Relaxed surfaces of RuAsSe (P21)

Miller indices refer to the conventional cell with roughly a = 6.1 Å, b = 6.1 Å, c = 6.2 Å, beta = 112.7°. A slab's termination, or an adsorbate's site, needn't be the most stable one. Unless it was free, the lattice is the bulk crystal's, which may come from another functional.

A (100) slab (8 As, 8 Ru and 8 Se atoms), relaxed in r2SCAN+rVV10:
24
Lattice="6.0726 0 0 0 6.1826 0 0 0 23.9599" pbc="T T F"
Se 5.342 3.447 7.237
As 3.875 0.26 7.399
Ru 5.996 1.185 7.989
Ru 3.094 4.297 7.983
Se 2.259 2.002 8.15
As 0.847 5.103 8.271
Se 5.291 1.878 10.101
As 3.877 4.914 10.089
Ru 3.01 2.701 10.429
Ru 6.067 5.786 10.437
Se 2.303 0.391 11.106
As 0.796 3.521 11.145
As 3.832 2.662 12.815
Se 5.339 5.791 12.854
Ru 3.031 0.397 13.522
Ru 6.046 3.481 13.531
As 0.841 1.268 13.871
Se 2.255 4.304 13.859
As 3.883 1.079 15.689
Se 5.296 4.181 15.81
Ru 0.058 1.886 15.977
Ru 2.96 4.998 15.971
As 0.838 5.923 16.56
Se 2.305 2.736 16.723

A (001) slab (8 As, 8 Ru and 8 Se atoms), relaxed in r2SCAN+rVV10 with the first 12 atoms held:
24
Lattice="6.0726 0 0 0 6.0996 0 0 0 24.3436" pbc="T T F"
As 0.804 4.275 10.03
Se 2.269 1.02 10.358
Ru 3.03 3.31 10.493
Ru 6.066 0.366 10.982
Se 5.305 2.656 11.117
As 3.84 5.501 11.446
Se 2.304 3.027 12.898
As 0.842 5.954 13.165
Ru 6.059 2.099 13.347
Ru 3.022 5.253 13.817
As 3.878 1.398 13.998
Se 5.34 4.325 14.266
Se 2.291 5.464 7.241
As 0.856 2.403 7.606
Ru 0.035 4.543 7.806
Ru 2.935 1.535 8.177
As 3.861 3.805 8.267
Se 5.303 0.705 8.452
As 0.836 1.741 15.869
Ru 3.118 0.912 16.128
Se 2.266 4.72 16.142
Ru 6.025 3.963 16.448
As 3.892 2.979 16.857
Se 5.354 0.145 16.966

A (010) slab (8 As, 8 Ru and 8 Se atoms), relaxed in r2SCAN+rVV10 with the first 12 atoms held:
24
Lattice="6.0996 0 0 -2.4237 5.6878 0 0 0 25.1379" pbc="T T F"
Se 1.02 2.464 10.246
Se 3.027 5.004 10.281
Ru 1.577 0.235 11
Ru 3.31 2.599 11.007
As -0.599 3.552 11.817
As 3.821 0.416 11.855
Se 0.649 0.684 13.318
Se 2.656 3.223 13.283
Ru 0.366 3.088 14.043
Ru 2.099 5.453 14.036
As 4.275 2.136 14.854
As -0.146 5.272 14.892
Se 2.767 3.232 7.136
Se 0.608 0.664 7.249
Ru 0.508 3.046 8.072
Ru 2.158 5.378 8.091
As 4.319 2.13 8.763
As -0.121 5.255 8.82
Se 0.967 2.484 16.367
Se 3.038 5.022 16.41
Ru 1.655 0.251 16.976
Ru 3.285 2.56 16.956
As -0.744 3.591 17.85
As 3.86 0.465 17.951

A (11-1) slab (12 As, 12 Ru and 12 Se atoms), relaxed in r2SCAN+rVV10 with the first 12 atoms held:
36
Lattice="6.7722 0 0 -3.3108 7.9448 0 0 0 25.4219" pbc="T T F"
As 2.658 4.502 11.126
As -0.887 4.343 11.373
Se 2.623 2.044 11.603
Se 5.846 1.873 11.861
As -2.424 7.209 12.685
As 0.803 6.992 12.884
Ru 1.053 1.538 13.372
Ru 2.792 5.519 13.373
Ru 3.98 1.433 13.508
Ru -1.053 5.403 13.499
Se 0.927 3.97 14.084
Se 4.149 3.745 14.296
As -0.219 7.707 7.211
As 2.304 7.55 7.353
Se -0.664 5.309 7.572
Se 2.527 5.157 7.914
As 4.357 2.573 8.981
As 0.82 2.295 9.057
Ru 2.816 0.864 9.403
Ru 4.541 4.824 9.404
Ru 5.721 0.763 9.542
Ru 0.658 4.656 9.553
Se -2.377 7.258 10.119
Se 0.846 7.018 10.379
As 5.966 1.187 15.052
As 2.435 1.069 15.289
Se 2.631 6.609 15.614
Se -0.92 6.508 15.737
As 0.858 3.921 16.65
As 4.176 3.647 16.843
Ru 0.916 6.278 17.144
Ru -0.627 2.12 17.208
Ru 2.232 2.088 17.327
Ru 4.172 6.067 17.289
Se 4.218 0.672 17.987
Se 0.75 0.377 18.184
